Relaxed structures from a DFT study of a Si dangling bond (backed by three N) near the interface of Si3N4 on the polar faces of Al0.25Ga0.75N

They can include metastable forms and reference structures, such as a clean host or a free molecule. Learned potentials proposed many of the starting structures, and made any amorphous part.

A periodic cell (Al40Ga110H41N292Si100, charge -1), relaxed in HSE06:
583
Lattice="11.0371 11.4701 0 -11.9201 11.4701 0 -0.3003 -0.2072 23.7841" pbc="T T T"
H -4.202 10.327 0.026
H 7.293 10.301 0.018
N 0.035 6.635 0.534
N -1.721 12.67 0.475
N 9.756 12.671 0.472
N -0.398 18.101 0.537
N -2.305 4.411 0.679
N -2.747 15.88 0.672
N 0.745 3.523 0.84
N 2.117 8.904 0.849
N -0.919 9.684 0.831
N -7.176 11.076 0.775
N 4.304 11.079 0.767
N -4.93 13.441 0.813
N 6.55 13.451 0.805
N -8.095 14.181 0.835
N 3.391 14.187 0.83
N 0.313 14.995 0.837
N -5.86 16.498 0.793
N 5.648 16.498 0.765
N 1.681 20.369 0.85
N -1.359 21.147 0.828
N -3.176 7.373 0.921
N -6.236 8.042 0.919
N 5.236 8.046 0.93
N -3.618 18.835 0.92
N 3.085 5.809 0.998
N -4.011 10.42 1.011
N 7.47 10.416 1.005
N -10.287 11.882 0.97
N 1.194 11.889 0.962
N 2.659 17.277 0.97
Ga -3.184 13.979 1.231
Ga 8.304 13.967 1.24
Ga -1.341 7.86 1.333
Al -2.232 10.975 1.318
Al 9.25 10.965 1.315
Ga -1.788 19.32 1.326
Al 0.404 1.679 1.355
Ga -0.526 4.875 1.395
Ga -3.645 5.574 1.442
Ga 1.78 7.056 1.382
Al 0.835 10.193 1.425
Ga -5.387 11.746 1.43
Ga 6.097 11.74 1.417
Ga -8.558 12.369 1.433
Ga 2.923 12.364 1.432
Al -0.039 13.152 1.354
Ga -6.226 14.685 1.358
Ga 5.245 14.661 1.396
Ga -0.98 16.341 1.387
Ga -4.121 17.028 1.419
Ga 1.343 18.519 1.375
Al 0.394 21.655 1.426
Ga 2.58 4.089 1.461
Al 4.764 6.265 1.455
Ga -4.493 8.633 1.546
Ga 6.981 8.62 1.538
Ga -7.581 9.331 1.498
Ga 3.901 9.328 1.488
Ga 2.134 15.564 1.456
Al 4.322 17.739 1.456
N -2.254 10.937 3.238
N 9.225 10.937 3.234
N 0.353 1.756 3.274
N -0.518 4.848 3.31
N -1.38 7.842 3.295
N 0.858 10.078 3.333
N -0.086 13.227 3.273
N -3.129 13.986 3.251
N 8.349 13.986 3.253
N -0.957 16.316 3.305
N -1.821 19.31 3.292
N 0.416 21.542 3.334
N 2.57 4.049 3.412
N -3.654 5.547 3.367
N -6.652 6.329 3.377
N 4.818 6.332 3.389
N 1.724 7.118 3.38
N -7.583 9.319 3.424
N 3.893 9.325 3.42
N -5.397 11.67 3.379
N 6.084 11.674 3.369
N -8.43 12.421 3.385
N 3.052 12.426 3.381
N -6.264 14.784 3.355
N 5.219 14.792 3.357
N 2.132 15.524 3.406
N -4.095 17.016 3.363
N 1.29 18.581 3.374
N -4.532 8.612 3.455
N 6.946 8.613 3.452
Ga -2.277 4.286 3.949
Al 3.038 5.829 3.911
Ga -0.935 9.649 3.93
Ga -10.236 11.916 3.911
Ga 1.243 11.919 3.912
Ga -1.827 12.716 3.938
Ga 9.654 12.71 3.939
Ga -4.928 13.486 3.915
Ga 6.555 13.481 3.922
Ga -2.724 15.759 3.942
Al 2.598 17.298 3.916
Ga -1.378 21.113 3.928
Ga 0.801 3.52 3.964
Ga -0.037 6.609 3.995
Ga -3.15 7.342 3.978
Al -6.264 8.079 4.015
Al 5.212 8.077 4.011
Al 2.137 8.856 3.998
Ga -4.027 10.435 3.97
Ga 7.451 10.43 3.964
Ga -7.137 11.143 4.036
Ga 4.343 11.142 4.031
Ga -8.013 14.223 3.983
Ga 3.46 14.225 3.986
Ga 0.357 14.993 3.96
Al -5.836 16.52 3.959
Al 5.646 16.525 3.974
Ga -0.479 18.076 3.988
Ga -3.595 18.804 3.969
Al 1.695 20.322 3.998
N 2.994 5.841 5.847
N 2.557 17.312 5.847
N -1.384 1.225 5.894
N 0.77 3.542 5.922
N -2.229 4.299 5.901
N -0.035 6.558 5.946
N -3.145 7.359 5.915
N -6.287 8.127 5.896
N 5.191 8.13 5.894
N -9.315 8.85 5.9
N 2.163 8.853 5.901
N -0.945 9.65 5.883
N -4.056 10.453 5.924
N 7.421 10.454 5.92
N -10.229 11.929 5.89
N 1.252 11.931 5.89
N -1.824 12.696 5.894
N -4.932 13.425 5.899
N 6.545 13.427 5.899
N -8.028 14.217 5.931
N 3.453 14.22 5.93
N 0.332 15.013 5.919
N -2.669 15.768 5.899
N -5.815 16.51 5.855
N 5.665 16.512 5.861
N -0.474 18.027 5.941
N -3.587 18.829 5.911
N -1.387 21.119 5.881
N -7.112 11.127 5.988
N 4.368 11.13 5.985
Ga -2.718 2.497 6.51
Ga 2.568 4.05 6.516
Al -0.498 4.8 6.523
Ga -3.606 5.556 6.497
Ga -6.706 6.318 6.514
Ga 4.772 6.317 6.505
Al 1.721 7.092 6.488
Ga -1.367 7.873 6.534
Ga -4.504 8.643 6.505
Ga 6.975 8.642 6.499
Al -7.585 9.363 6.523
Al 3.894 9.364 6.521
Ga -10.65 10.145 6.543
Ga 0.83 10.146 6.545
Ga -2.269 10.916 6.542
Ga 9.209 10.914 6.54
Al -5.373 11.683 6.528
Al 6.106 11.682 6.528
Ga -3.161 13.968 6.507
Ga -6.252 14.727 6.525
Ga 5.226 14.727 6.53
Ga 2.126 15.52 6.518
Al -0.94 16.27 6.519
Ga -4.05 17.025 6.489
Al 1.278 18.562 6.487
Ga -1.811 19.341 6.529
Ga 0.384 1.736 6.553
Ga -8.47 12.433 6.56
Ga 3.01 12.433 6.56
Ga -0.058 13.207 6.553
N -0.489 4.789 8.42
N -3.652 5.552 8.434
N 1.725 7.094 8.38
N 6.945 8.625 8.446
N -7.557 9.327 8.414
N 3.921 9.328 8.413
N -5.384 11.685 8.435
N 6.095 11.685 8.434
N -0.929 16.258 8.417
N -4.094 17.022 8.429
N 1.284 18.563 8.379
N 0.415 1.699 8.526
N -2.722 2.501 8.454
N 2.61 4.006 8.48
N -6.653 6.313 8.475
N 4.825 6.314 8.47
N -1.374 7.91 8.476
N -4.534 8.625 8.45
N -10.634 10.188 8.518
N 0.844 10.19 8.52
N -2.268 10.913 8.495
N 9.21 10.913 8.493
N -8.499 12.469 8.525
N 2.981 12.47 8.524
N -0.025 13.169 8.526
N -3.164 13.97 8.452
N -6.29 14.752 8.488
N 5.189 14.753 8.49
N 2.169 15.476 8.481
N -1.816 19.379 8.472
Ga -2.281 4.309 9.028
Ga -0.039 6.602 9.025
Ga -3.166 7.358 9.017
Al -6.257 8.088 9.028
Al 5.222 8.087 9.024
Ga -2.723 15.779 9.024
Al -5.815 16.501 9.046
Ga -0.481 18.071 9.021
Ga -3.608 18.827 9.011
Ga -1.392 1.234 9.106
Ga 0.843 3.514 9.128
Al -5.373 5.032 9.051
Ga 3.022 5.813 9.086
Ga -9.326 8.855 9.106
Ga 2.153 8.856 9.107
Ga -4.053 10.408 9.085
Ga 7.426 10.406 9.082
Ga -7.168 11.132 9.062
Ga 4.31 11.132 9.062
Ga -1.834 12.705 9.105
Ga -4.941 13.468 9.088
Ga 6.539 13.468 9.089
Al -8.023 14.227 9.098
Al 3.455 14.227 9.1
Ga 0.401 14.984 9.127
Ga 2.579 17.283 9.088
Ga -0.92 9.693 9.191
Al -10.204 11.921 9.163
Al 1.275 11.922 9.164
Ga -1.362 21.161 9.187
N -5.351 4.999 10.945
N -0.019 6.64 10.949
N -3.137 7.379 10.925
N -6.267 8.083 10.917
N 5.211 8.083 10.913
N -2.725 15.782 10.949
N -5.793 16.469 10.941
N -0.46 18.11 10.946
N -3.579 18.849 10.921
N -1.412 1.294 11.05
N -2.283 4.312 10.952
N 2.964 5.841 11.035
N -4.049 10.41 11.049
N 7.43 10.409 11.047
N -7.213 11.045 11.004
N 4.266 11.045 11.003
N -1.853 12.764 11.05
N -8.018 14.234 10.999
N 3.461 14.234 11
N 2.523 17.311 11.036
N 0.82 3.495 11.125
N -9.302 8.805 11.075
N 2.177 8.805 11.076
N -10.236 11.919 11.085
N 1.245 11.919 11.087
N -4.883 13.45 11.06
N 6.596 13.45 11.061
N 0.379 14.965 11.125
N -0.922 9.753 11.211
N -1.364 21.222 11.208
Ga -0.51 4.864 11.526
Ga -0.952 16.334 11.523
Al 0.353 1.706 11.642
Al -2.692 2.578 11.576
Ga -3.618 5.618 11.583
Ga -6.697 6.27 11.558
Ga 4.782 6.27 11.555
Ga -1.382 7.898 11.605
Ga -4.496 8.594 11.565
Ga 6.982 8.592 11.562
Al -7.553 9.263 11.6
Al 3.926 9.262 11.599
Ga -5.456 11.638 11.595
Ga 6.023 11.637 11.591
Al -0.088 13.177 11.643
Al -3.134 14.048 11.574
Ga -6.252 14.698 11.627
Ga 5.227 14.697 11.628
Ga -4.06 17.087 11.579
Ga -1.824 19.367 11.6
Al 1.669 7.071 11.675
Ga -8.447 12.434 11.702
Ga 3.033 12.434 11.702
Al 1.226 18.541 11.674
Ga 2.604 4.057 11.78
Ga -2.349 11.027 11.755
Ga 9.131 11.025 11.752
Ga 2.162 15.527 11.781
Ga -10.537 10.115 11.864
Ga 0.942 10.116 11.867
H 0.237 1.508 13.221
H -0.202 12.975 13.221
H -8.229 12.585 13.282
H 3.26 12.589 13.284
N -2.534 2.946 13.382
N 6.976 8.273 13.448
N -5.823 11.499 13.428
N 5.656 11.5 13.425
N -2.975 14.415 13.379
N -1.123 16.668 13.45
N -0.681 5.199 13.453
N -3.401 5.766 13.498
N -6.469 6.104 13.455
N 5.01 6.104 13.451
N 1.387 7.157 13.548
N -1.493 7.81 13.497
N -4.502 8.274 13.452
N -3.843 17.235 13.493
N 0.946 18.626 13.545
N -1.934 19.28 13.492
N -7.425 8.687 13.553
N 4.054 8.687 13.552
N 2.948 4.284 13.656
N -6.349 14.611 13.732
N 5.13 14.61 13.732
N 2.508 15.75 13.657
N -9.908 9.831 13.812
N 1.572 9.832 13.815
N -2.898 11.474 13.806
N 8.581 11.477 13.806
H -0.017 4.535 13.877
Si -2.324 4.565 13.93
H -7.22 9.619 13.945
H 4.26 9.619 13.944
H -5.379 14.868 13.944
H 6.1 14.866 13.944
Si -2.766 16.034 13.927
H -0.459 16.004 13.875
Si -3.088 7.409 14.012
Si -5.993 7.614 14.043
Si 5.485 7.613 14.042
Si -3.529 18.878 14.006
Si -0.218 6.84 14.116
Si -0.661 18.309 14.114
Si -7.373 16.126 14.215
Si 4.107 16.124 14.216
H 0.457 2.652 14.308
Si 2.381 8.346 14.316
H 0.013 14.121 14.305
Si 1.937 19.816 14.314
H -2.159 10.983 14.359
H 9.32 10.985 14.358
Si -4.522 11.198 14.492
Si 6.957 11.198 14.488
Si -6.303 12.829 14.463
Si 5.173 12.827 14.458
Si -3.073 13.198 14.566
Si 8.405 13.198 14.566
N 0.559 3.394 15.009
N 0.116 14.863 15.005
Si 2.178 3.913 15.127
Si -10.578 10.606 15.109
Si 0.9 10.606 15.113
N -4.65 12.864 15.15
Si 1.733 15.38 15.125
N 6.826 12.864 15.15
N -10.388 12.278 15.375
N 1.09 12.277 15.38
N -0.802 10.655 15.533
N -1.245 22.128 15.527
N -2.27 4.318 15.597
N -2.713 15.786 15.593
N -3.02 7.855 15.719
N -8.546 14.221 15.701
N 2.929 14.219 15.706
N -3.46 19.327 15.71
N -1.372 1.842 15.763
N -5.793 7.662 15.753
N 5.685 7.661 15.752
N -4.89 10.189 15.793
N 6.587 10.185 15.783
N -7.257 11.952 15.769
N 4.222 11.952 15.77
N -1.811 13.31 15.759
N -0.391 6.79 15.867
N -7.224 16.319 15.943
N 4.257 16.312 15.947
N -0.832 18.26 15.864
Si -0.856 3.462 16.026
N -8.675 8.048 16.003
N 2.808 8.049 16.006
Si -1.3 14.931 16.025
Si -0.09 0.813 16.133
Si -0.534 12.281 16.137
Si -8.891 12.66 16.14
Si 2.586 12.658 16.144
H -2.433 5.108 16.205
H -2.885 16.569 16.206
N 1.945 5.261 16.253
Si -4.448 8.598 16.295
Si 7.033 8.595 16.289
N 1.502 16.729 16.251
Si -7.11 7.939 16.745
N -10.199 10.021 16.744
N 1.284 10.023 16.748
Si -2.119 19.053 16.748
Si -1.675 7.584 16.753
Si 4.373 7.93 16.754
Si -6.21 10.88 16.787
Si 5.27 10.872 16.777
Si -7.382 14.828 16.837
Si 4.089 14.823 16.843
H -5.489 13.548 16.945
H 5.972 13.536 16.928
Si 0.492 5.755 17.008
Si 0.046 17.224 17.006
Si 3.437 5.404 17.063
Si 2.994 16.873 17.056
Si -0.811 21.672 17.146
Si -0.365 10.203 17.153
Si -8.973 9.167 17.447
Si 2.511 9.164 17.446
N -7.243 9.584 17.369
N 4.24 9.584 17.371
N -0.408 4.217 17.468
N -0.85 15.687 17.465
N -6.232 13.847 17.577
N 5.246 13.84 17.58
H -4.66 6.054 17.7
H -5.108 17.534 17.691
N -1.182 8.919 17.788
N -9.336 12.832 17.78
N 2.15 12.836 17.787
N -1.626 20.389 17.784
N -0.143 0.319 17.855
N -2.07 6.433 17.949
N -0.582 11.79 17.86
N -2.52 17.903 17.94
N 4.051 6.71 17.962
N -4.406 8.781 18.009
N 7.08 8.783 18
N -5.107 11.605 18.046
N 6.402 11.602 18.028
N 3.61 18.181 17.95
N 3.494 4.011 18.052
N 3.051 15.484 18.06
H -9.902 12.101 18.18
H 1.592 12.101 18.191
N 0.606 6.755 18.438
N 0.161 18.224 18.436
H 8.315 13.622 18.511
Si -3.542 6 18.657
Si -4.128 10.38 18.737
Si 7.367 10.37 18.727
H -3.234 13.632 18.69
Si -3.994 17.46 18.651
Si -9.21 14.195 18.8
Si 2.233 14.208 18.799
Si -1.41 3.899 18.91
Si -1.866 15.369 18.9
N -1.82 2.217 18.973
Si -6.071 12.783 19.032
Si 5.46 12.758 19.01
N -2.263 13.687 18.974
N -3.115 4.438 19.209
Si -0.9 6.515 19.235
N -9.369 8.851 19.184
N 2.111 8.851 19.182
N -3.564 15.897 19.182
Si -1.355 17.989 19.226
Si -1.111 0.69 19.273
N -2.507 10.681 19.346
N 8.978 10.681 19.346
Si -1.556 12.16 19.275
Si -1.376 9.303 19.487
Si -1.814 20.772 19.486
Si -4.977 8.133 19.572
Si 6.506 8.134 19.566
Si 4.296 6.274 19.698
Si 3.829 17.756 19.672
Si 1.612 7.269 19.784
N -6.948 11.372 19.823
N 4.54 11.413 19.806
N 0.862 14.506 19.828
Si 1.159 18.741 19.787
N 1.365 3.035 19.854
N -0.523 4.976 19.933
N -7.996 13.722 19.903
N -0.987 16.454 19.927
N 3.379 13.769 19.976
N -6.488 16.365 20.008
N 4.982 16.382 20.028
N 2.567 5.867 20.126
N -3.98 6.869 20.103
N -6.584 7.928 20.122
N 4.898 7.943 20.107
N 2.121 17.337 20.123
N -4.414 18.346 20.09
N -1.581 7.778 20.171
N -4.835 9.755 20.179
N 6.644 9.764 20.166
N -5.493 13.946 20.245
N 5.959 13.963 20.224
N -2.02 19.251 20.169
Si -4.373 4.062 20.297
Si -4.785 15.518 20.328
N -0.026 9.894 20.432
Si -9.757 10.068 20.427
Si 1.72 10.068 20.42
N -9.777 11.797 20.36
N 1.698 11.795 20.356
N -0.466 21.37 20.43
Si 1.159 4.665 20.479
Si 0.68 16.133 20.47
Si 4.789 9.74 20.65
Si 4.455 14.843 20.612
Si -6.699 9.737 20.662
Si -8.14 12.195 20.658
Si 3.332 12.205 20.652
Si -6.999 14.838 20.651
Si 1.133 1.601 20.916
H -0.383 10.709 20.947
Si 0.687 13.073 20.908
H -0.825 22.179 20.948
N -0.489 0.945 20.991
N -0.926 12.4 20.999
Si -2.785 7.379 21.322
H 0.149 8.221 21.345
Si -3.229 18.847 21.323
H -0.295 19.692 21.345
N 0.696 7.363 21.396
N 0.259 18.838 21.398
N -8.346 9.88 21.534
N 3.143 9.898 21.513
Si -4.217 10.094 21.776
Si 7.267 10.1 21.763
N -4.133 4.329 22.037
N -3.542 11.746 22.02
N 7.934 11.758 22.012
N -4.55 15.808 22.013
N 0.778 4.828 22.19
N -1.932 6.029 22.21
N -3.276 8.744 22.182
N 8.218 8.763 22.166
N 5.536 10.164 22.248
N 0.335 16.302 22.183
N -2.365 17.515 22.216
N -5.95 10.144 22.264
H -4.353 12.315 22.284
H 7.126 12.309 22.317
N -7.863 12.413 22.334
N 3.628 12.415 22.329
N -7.469 15.135 22.258
N 4.066 15.117 22.268
Si -1.667 1.26 22.373
N 1.649 2.28 22.413
N -1.375 3.038 22.384
H -6.017 6.142 22.396
Si -2.105 12.73 22.379
N 1.229 13.77 22.395
N -1.797 14.502 22.386
Si -0.165 6.238 22.492
Si -0.611 17.712 22.493
Si -2.522 4.407 22.689
Si -2.983 15.878 22.67
Si -6.312 16.551 22.738
Si -7.432 10.831 22.809
Si 4.056 10.831 22.8
Si 5.319 16.222 22.794
Si 0.367 3.347 22.9
Si -8.496 13.901 22.895
Si 2.978 13.884 22.893
Si -0.076 14.821 22.895
H 1.885 8.679 23.613
H -1.268 9.46 23.593
H 1.45 20.152 23.614
H -1.71 20.922 23.59
H -3.529 7.332 23.696
H 4.978 7.796 23.691
H -6.507 7.889 23.684
H -3.99 18.77 23.694
